Relaxed crystal structures

ScVMoO7 (P-1), relaxed in r2SCAN+U:
{"group": "P-1", "cell": {"a": 5.722, "b": 6.874, "c": 8.019, "alpha": 83.52, "beta": 90.16, "gamma": 80.77}, "sites": [["Sc", "2i", 0.1737, 0.2998, 0.0943], ["V", "2i", 0.3101, 0.7533, 0.1678], ["Mo", "2i", 0.3081, 0.795, 0.603], ["O", "2i", 0.0729, 0.7121, 0.7146], ["O", "2i", 0.1144, 0.6201, 0.0813], ["O", "2i", 0.2174, -0.0069, 0.1113], ["O", "2i", 0.2623, 0.0473, 0.5865], ["O", "2i", 0.3211, 0.7057, 0.3927], ["O", "2i", 0.4214, 0.3095, 0.9069], ["O", "2i", 0.4317, 0.2969, 0.2749]]}
